Relaxed structures from a DFT study of these cases:
- O in place of one Mo atom 1.1 Å below the Si-terminated tetragonal MoSi2(112) surface
- O in place of one Mo atom 3.1 Å below the Si-terminated tetragonal MoSi2(112) surface
- O in place of one Mo atom 5.0 Å below the Si-terminated tetragonal MoSi2(112) surface

They can include metastable forms, forms that only their symmetry keeps from distorting, and reference structures, such as a clean host or a free molecule. Many lattices were held, and may come from another functional. Learned potentials proposed many of the starting structures, and made any amorphous part.

A slab (19 Mo, 1 O and 48 Si atoms), relaxed in rev-vdW-DF2 with the first 20 atoms held:
68
Lattice="9.0932 0 0 -4.5466 9.0856 0 0 0 24" pbc="T T F"
Si 2.273 3.452 5.5
Si 6.82 3.452 5.5
Si -2.273 7.995 5.5
Si 2.273 7.995 5.5
Si 0 2.289 6.172
Si 4.546 2.289 6.172
Si 0 6.832 6.172
Si 4.546 6.832 6.172
Mo 2.273 1.168 6.82
Mo 6.82 1.168 6.82
Mo -2.273 5.711 6.82
Mo 2.273 5.711 6.82
Si 0 0.047 7.468
Si 4.546 0.047 7.468
Si 0 4.59 7.468
Si 4.546 4.59 7.468
Si 2.273 3.426 8.141
Si 6.82 3.426 8.141
Si -2.273 7.969 8.141
Si 2.273 7.969 8.141
Mo 0.002 2.293 8.798
Mo 4.545 2.293 8.799
Mo -0.004 6.837 8.794
Mo 4.551 6.836 8.795
Si 2.273 1.159 9.4
Si 6.819 1.164 9.404
Si -2.273 5.702 9.417
Si 2.274 5.711 9.402
Si 4.553 0.007 10.096
Si 9.088 0.003 10.093
Si -0.001 4.55 10.096
Si 4.548 4.55 10.104
Mo 2.271 7.965 10.746
Mo 2.276 3.427 10.757
Mo 6.817 3.42 10.761
Mo -2.271 7.948 10.77
Si -0.004 2.293 11.418
Si 4.549 2.299 11.432
Si 0.007 6.834 11.418
Si 4.542 6.83 11.424
Si 2.273 1.145 12.062
Si 6.819 1.161 12.103
Si -2.268 5.661 12.107
Si 2.265 5.692 12.087
Mo 4.55 0.016 12.701
Mo 9.085 0.008 12.693
Mo 0.021 4.55 12.715
Mo 4.534 4.565 12.734
Si 2.274 3.383 13.325
Si 6.803 3.482 13.333
Si 2.276 7.946 13.318
Si -2.277 7.997 13.268
Si 0.012 2.254 14.113
Si -0.035 6.789 14.131
Si 4.542 6.793 14.141
Si 4.539 2.241 14.166
Mo 2.259 1.07 14.598
Mo 6.823 1.13 14.655
Mo 2.245 5.668 14.652
Si 0.031 0.014 15.294
Si -0.073 9.083 15.319
Si 4.339 4.408 15.354
Si 0.016 4.519 15.351
Si -2.345 7.504 15.589
Si 2.174 3.256 15.819
Si 6.993 3.437 15.784
Si 2.166 7.915 15.776
O 5.7 4.38 16.356

A slab (19 Mo, 1 O and 48 Si atoms), relaxed in rev-vdW-DF2 with the first 20 atoms held:
68
Lattice="9.0932 0 0 -4.5466 9.0856 0 0 0 24" pbc="T T F"
Si 2.273 3.452 5.5
Si 6.82 3.452 5.5
Si -2.273 7.995 5.5
Si 2.273 7.995 5.5
Si 0 2.289 6.172
Si 4.546 2.289 6.172
Si 0 6.832 6.172
Si 4.546 6.832 6.172
Mo 2.273 1.168 6.82
Mo 6.82 1.168 6.82
Mo -2.273 5.711 6.82
Mo 2.273 5.711 6.82
Si 0 0.047 7.468
Si 4.546 0.047 7.468
Si 0 4.59 7.468
Si 4.546 4.59 7.468
Si 2.273 3.426 8.141
Si 6.82 3.426 8.141
Si -2.273 7.969 8.141
Si 2.273 7.969 8.141
Mo 0.002 2.293 8.8
Mo 4.545 2.293 8.799
Mo -0.004 6.836 8.797
Mo 4.551 6.837 8.794
Si 2.272 1.159 9.4
Si 6.82 1.165 9.405
Si -2.273 5.702 9.418
Si 2.273 5.711 9.401
Si 4.552 0.003 10.095
Si 9.087 0.007 10.094
Si -0.001 4.55 10.103
Si 4.548 4.549 10.096
Mo 2.275 7.965 10.748
Mo 2.269 3.427 10.758
Mo 6.822 3.42 10.762
Mo -2.276 7.948 10.77
Si -0.004 2.3 11.429
Si 4.548 2.292 11.421
Si 0.005 6.832 11.423
Si 4.54 6.834 11.416
Si 2.273 1.144 12.064
Si 6.819 1.16 12.103
Si -2.281 5.662 12.108
Si 2.282 5.692 12.086
Mo -0.006 0.018 12.697
Mo 4.553 0.006 12.698
Mo 0.011 4.568 12.739
Mo 4.525 4.551 12.712
Si 2.274 3.382 13.325
Si 6.833 3.48 13.333
Si 2.277 7.947 13.318
Si -2.272 7.995 13.27
Si 4.532 2.251 14.126
Si 0.014 6.796 14.14
Si 4.578 6.791 14.122
Si 0.002 2.243 14.152
Mo 2.279 1.07 14.599
Mo 6.819 1.127 14.658
Mo 2.31 5.668 14.655
Si 0.055 0.002 15.307
Si 0.207 4.417 15.349
Si -0.057 9.073 15.304
Si 4.526 4.505 15.351
Si -2.297 7.519 15.603
Si 2.376 3.256 15.821
Si 6.648 3.438 15.786
Si 2.295 7.917 15.782
O -1.148 4.376 16.356

A slab (19 Mo, 1 O and 48 Si atoms), relaxed in rev-vdW-DF2 with the first 20 atoms held:
68
Lattice="9.0932 0 0 -4.5466 9.0856 0 0 0 24" pbc="T T F"
Si 2.273 3.452 5.5
Si 6.82 3.452 5.5
Si -2.273 7.995 5.5
Si 2.273 7.995 5.5
Si 0 2.289 6.172
Si 4.546 2.289 6.172
Si 0 6.832 6.172
Si 4.546 6.832 6.172
Mo 2.273 1.168 6.82
Mo 6.82 1.168 6.82
Mo -2.273 5.711 6.82
Mo 2.273 5.711 6.82
Si 0 0.047 7.468
Si 4.546 0.047 7.468
Si 0 4.59 7.468
Si 4.546 4.59 7.468
Si 2.273 3.426 8.141
Si 6.82 3.426 8.141
Si -2.273 7.969 8.141
Si 2.273 7.969 8.141
Mo 0.004 2.289 8.795
Mo 4.542 2.289 8.801
Mo -0.004 6.839 8.796
Mo 4.552 6.84 8.79
Si 2.273 1.159 9.403
Si 6.819 1.159 9.401
Si -2.273 5.704 9.405
Si 2.274 5.716 9.4
Si -0.002 0.003 10.098
Si 4.548 0.001 10.11
Si 0.001 4.551 10.093
Si 4.548 4.552 10.085
Mo 2.265 3.436 10.746
Mo 6.822 3.415 10.75
Mo -2.269 7.947 10.8
Mo 2.271 7.975 10.754
Si -0.007 2.307 11.415
Si 4.554 2.293 11.426
Si 0.005 6.835 11.429
Si 4.558 6.839 11.424
Si -2.258 5.641 12.028
Si 2.26 1.183 12.064
Si 6.816 1.172 12.11
Si 2.287 5.706 12.08
Mo -0.005 0.016 12.708
Mo 0.02 4.57 12.722
Mo 4.53 4.557 12.664
Mo -0.026 9.073 12.743
Si 2.324 3.423 13.303
Si 6.82 3.536 13.345
Si 2.281 7.978 13.328
Si -2.298 8.1 13.36
Si -0.039 2.281 14.104
Si 4.57 6.809 14.055
Si 4.535 2.22 14.168
Si 0.119 6.779 14.166
Mo 6.83 1.123 14.646
Mo 2.259 1.199 14.626
O -2.753 6.888 14.628
Mo 2.367 5.676 14.655
Si -0.024 0.079 15.328
Si 4.492 4.412 15.275
Si -0.235 4.729 15.357
Si -0.191 9 15.381
Si 1.85 3.392 15.717
Si 6.684 3.419 15.749
Si 2.089 7.933 15.813
Si -2.627 7.951 16.195

A slab (19 Mo, 1 O and 48 Si atoms), relaxed in rev-vdW-DF2 with the first 20 atoms held:
68
Lattice="9.0932 0 0 -4.5466 9.0856 0 0 0 24" pbc="T T F"
Si 2.273 3.452 5.5
Si 6.82 3.452 5.5
Si -2.273 7.995 5.5
Si 2.273 7.995 5.5
Si 0 2.289 6.172
Si 4.546 2.289 6.172
Si 0 6.832 6.172
Si 4.546 6.832 6.172
Mo 2.273 1.168 6.82
Mo 6.82 1.168 6.82
Mo -2.273 5.711 6.82
Mo 2.273 5.711 6.82
Si 0 0.047 7.468
Si 4.546 0.047 7.468
Si 0 4.59 7.468
Si 4.546 4.59 7.468
Si 2.273 3.426 8.141
Si 6.82 3.426 8.141
Si -2.273 7.969 8.141
Si 2.273 7.969 8.141
Mo 0.001 2.294 8.791
Mo 4.546 2.3 8.78
Mo -0.002 6.835 8.805
Mo 4.549 6.828 8.763
Si 2.276 1.159 9.405
Si 6.818 1.158 9.4
Si -2.274 5.699 9.406
Si 2.276 5.698 9.408
Si 4.55 0.026 10.102
Si 0.001 4.543 10.109
Si 4.544 4.54 10.097
Si 0.001 0.02 10.215
Mo -2.273 7.959 10.739
Mo 2.269 7.959 10.716
Mo 2.272 3.42 10.751
Mo 6.822 3.421 10.751
Si 4.558 6.829 11.32
Si 0.003 2.312 11.429
Si 4.54 2.295 11.432
Si 0.015 6.845 11.446
Si 2.179 1.084 12.094
Si 6.906 1.125 12.087
Si -2.29 5.705 12.093
Si 2.286 5.717 12.112
Mo 4.565 0.033 12.681
Mo 0.003 4.544 12.712
Mo 4.543 4.577 12.723
Si 2.279 3.389 13.312
Si 6.802 3.405 13.322
Si -2.096 7.948 13.301
Si 2.371 8.002 13.258
O 4.283 8.059 13.414
Si 4.541 2.256 14.116
Si -0.005 2.392 14.243
Si 0.013 6.87 14.269
Si 4.52 6.609 14.451
Mo 2.298 1.112 14.625
Mo -2.272 5.655 14.639
Mo 6.775 1.137 14.651
Mo 2.266 5.624 14.674
Si 9.034 0.054 14.856
Si 4.502 0.033 15.316
Si -0.009 4.575 15.334
Si 4.551 4.378 15.36
Si -2.725 7.899 15.743
Si 2.163 7.904 15.736
Si 2.221 3.303 15.824
Si 6.88 3.335 15.839

A slab (19 Mo, 1 O and 48 Si atoms), relaxed in rev-vdW-DF2 with the first 20 atoms held:
68
Lattice="9.0932 0 0 -4.5466 9.0856 0 0 0 24" pbc="T T F"
Si 2.273 3.452 5.5
Si 6.82 3.452 5.5
Si -2.273 7.995 5.5
Si 2.273 7.995 5.5
Si 0 2.289 6.172
Si 4.546 2.289 6.172
Si 0 6.832 6.172
Si 4.546 6.832 6.172
Mo 2.273 1.168 6.82
Mo 6.82 1.168 6.82
Mo -2.273 5.711 6.82
Mo 2.273 5.711 6.82
Si 0 0.047 7.468
Si 4.546 0.047 7.468
Si 0 4.59 7.468
Si 4.546 4.59 7.468
Si 2.273 3.426 8.141
Si 6.82 3.426 8.141
Si -2.273 7.969 8.141
Si 2.273 7.969 8.141
Mo -0.001 2.294 8.791
Mo 4.547 2.3 8.78
Mo 0.003 6.835 8.806
Mo 4.545 6.828 8.763
Si 2.275 1.157 9.401
Si 6.818 1.159 9.404
Si -2.275 5.698 9.409
Si 2.275 5.699 9.405
Si 4.545 0.026 10.102
Si 0.001 4.543 10.109
Si 4.551 4.54 10.097
Si 0.001 0.02 10.216
Mo -2.268 7.959 10.716
Mo 2.273 7.959 10.738
Mo 2.272 3.421 10.751
Mo 6.821 3.42 10.751
Si 4.538 6.829 11.319
Si -0.003 2.313 11.429
Si 4.552 2.295 11.431
Si -0.014 6.845 11.446
Si 2.187 1.125 12.088
Si 6.914 1.084 12.093
Si -2.284 5.717 12.112
Si 2.291 5.705 12.094
Mo 4.529 0.033 12.682
Mo -0.002 4.544 12.712
Mo 4.55 4.577 12.722
Si 2.292 3.405 13.324
Si 6.816 3.389 13.311
Si 2.096 7.948 13.301
Si -2.366 8.001 13.258
O 4.813 8.057 13.41
Si 4.552 2.256 14.117
Si 0.006 2.394 14.245
Si -0.012 6.871 14.275
Si 4.574 6.611 14.452
Mo 6.797 1.112 14.623
Mo 2.275 5.655 14.642
Mo 2.32 1.138 14.654
Mo -2.263 5.624 14.671
Si 0.058 0.052 14.85
Si 4.591 0.031 15.316
Si 0.004 4.577 15.334
Si 4.529 4.38 15.359
Si -2.176 7.904 15.737
Si 2.725 7.903 15.746
Si 2.178 3.333 15.844
Si 6.834 3.304 15.817

A slab (19 Mo, 1 O and 48 Si atoms), relaxed in rev-vdW-DF2 with the first 20 atoms held:
68
Lattice="9.0932 0 0 -4.5466 9.0856 0 0 0 24" pbc="T T F"
Si 2.273 3.452 5.5
Si 6.82 3.452 5.5
Si -2.273 7.995 5.5
Si 2.273 7.995 5.5
Si 0 2.289 6.172
Si 4.546 2.289 6.172
Si 0 6.832 6.172
Si 4.546 6.832 6.172
Mo 2.273 1.168 6.82
Mo 6.82 1.168 6.82
Mo -2.273 5.711 6.82
Mo 2.273 5.711 6.82
Si 0 0.047 7.468
Si 4.546 0.047 7.468
Si 0 4.59 7.468
Si 4.546 4.59 7.468
Si 2.273 3.426 8.141
Si 6.82 3.426 8.141
Si -2.273 7.969 8.141
Si 2.273 7.969 8.141
Mo -0.005 2.289 8.795
Mo 4.552 2.287 8.798
Mo -0.003 6.838 8.765
Mo 4.548 6.836 8.778
Si 2.28 5.7 9.314
Si 2.267 1.144 9.396
Si 6.824 1.164 9.396
Si -2.262 5.713 9.409
Si 0.015 4.593 10.114
Si 4.535 4.573 10.096
Si 4.435 9.038 10.12
Si 0.099 9.067 10.111
Mo 2.27 3.439 10.736
Mo 6.818 3.42 10.732
Mo -2.261 7.978 10.735
Si 0.001 2.292 11.42
Si 4.539 2.302 11.427
Si 0.076 6.903 11.406
Si 4.65 6.875 11.407
O 2.024 7.012 11.504
Si 2.261 1.131 12.045
Si 6.809 1.124 12.053
Si -2.252 5.691 12.077
Si 2.282 5.459 12.194
Mo -0.006 0.016 12.717
Mo 4.512 0.059 12.746
Mo -0.02 4.544 12.719
Mo 4.546 4.577 12.698
Si 2.258 7.969 13.087
Si 2.261 3.316 13.348
Si 6.823 3.388 13.276
Si -2.265 7.939 13.294
Si -0.01 6.829 14.149
Si -0.034 2.307 14.216
Si 4.529 2.305 14.207
Si 4.487 6.836 14.179
Mo 2.255 1.101 14.632
Mo 6.809 1.137 14.638
Mo -2.281 5.651 14.638
Mo 2.265 5.619 14.662
Si 4.485 0.036 15.348
Si 9.003 0.023 15.322
Si -0.061 4.564 15.331
Si 4.495 4.565 15.318
Si 2.01 7.865 15.623
Si 6.598 3.32 15.741
Si 2.044 3.314 15.823
Si -2.553 7.848 15.75

A slab (19 Mo, 1 O and 48 Si atoms), relaxed in rev-vdW-DF2 with the first 20 atoms held:
68
Lattice="9.0932 0 0 -4.5466 9.0856 0 0 0 24" pbc="T T F"
Si 2.273 3.452 5.5
Si 6.82 3.452 5.5
Si -2.273 7.995 5.5
Si 2.273 7.995 5.5
Si 0 2.289 6.172
Si 4.546 2.289 6.172
Si 0 6.832 6.172
Si 4.546 6.832 6.172
Mo 2.273 1.168 6.82
Mo 6.82 1.168 6.82
Mo -2.273 5.711 6.82
Mo 2.273 5.711 6.82
Si 0 0.047 7.468
Si 4.546 0.047 7.468
Si 0 4.59 7.468
Si 4.546 4.59 7.468
Si 2.273 3.426 8.141
Si 6.82 3.426 8.141
Si -2.273 7.969 8.141
Si 2.273 7.969 8.141
Mo 0.006 2.26 8.815
Mo 4.534 2.298 8.792
Mo -0.023 6.801 8.767
Mo 4.551 6.834 8.786
Si 6.836 1.334 9.312
Si 2.307 1.142 9.407
Si -2.274 5.701 9.422
Si 2.269 5.762 9.421
Si 0.003 4.544 10.093
Si 4.544 4.549 10.094
O 2 8.945 10.101
Si 0.136 9.021 10.121
Si -4.449 9.052 10.118
Mo 2.275 3.421 10.738
Mo 6.821 3.405 10.758
Mo -2.257 7.944 10.756
Si 4.562 2.247 11.41
Si -0.004 2.271 11.435
Si 0.073 6.857 11.417
Si 4.479 6.884 11.398
Si 2.288 1.122 12.063
Si 2.281 5.646 12.073
Si -2.281 5.687 12.084
Si 6.826 1.163 12.18
Mo 0 0.009 12.731
Mo 0.002 4.56 12.705
Mo 4.543 4.555 12.704
Mo 4.539 0.009 12.762
Si 2.276 7.91 13.054
Si 2.274 3.386 13.281
Si 6.827 3.413 13.311
Si -2.265 7.919 13.299
Si -0.019 2.297 14.223
Si 4.533 2.295 14.188
Si -0.031 6.809 14.205
Si 4.518 6.816 14.209
Mo 2.266 1.105 14.619
Mo 2.271 5.615 14.626
Mo 6.817 1.124 14.681
Mo -2.278 5.633 14.66
Si 9.022 0.019 15.343
Si -0.043 4.548 15.324
Si 4.487 4.548 15.321
Si 4.486 0.042 15.371
Si 2.006 7.843 15.584
Si 2.087 3.317 15.759
Si 6.596 3.316 15.769
Si -2.532 7.856 15.755
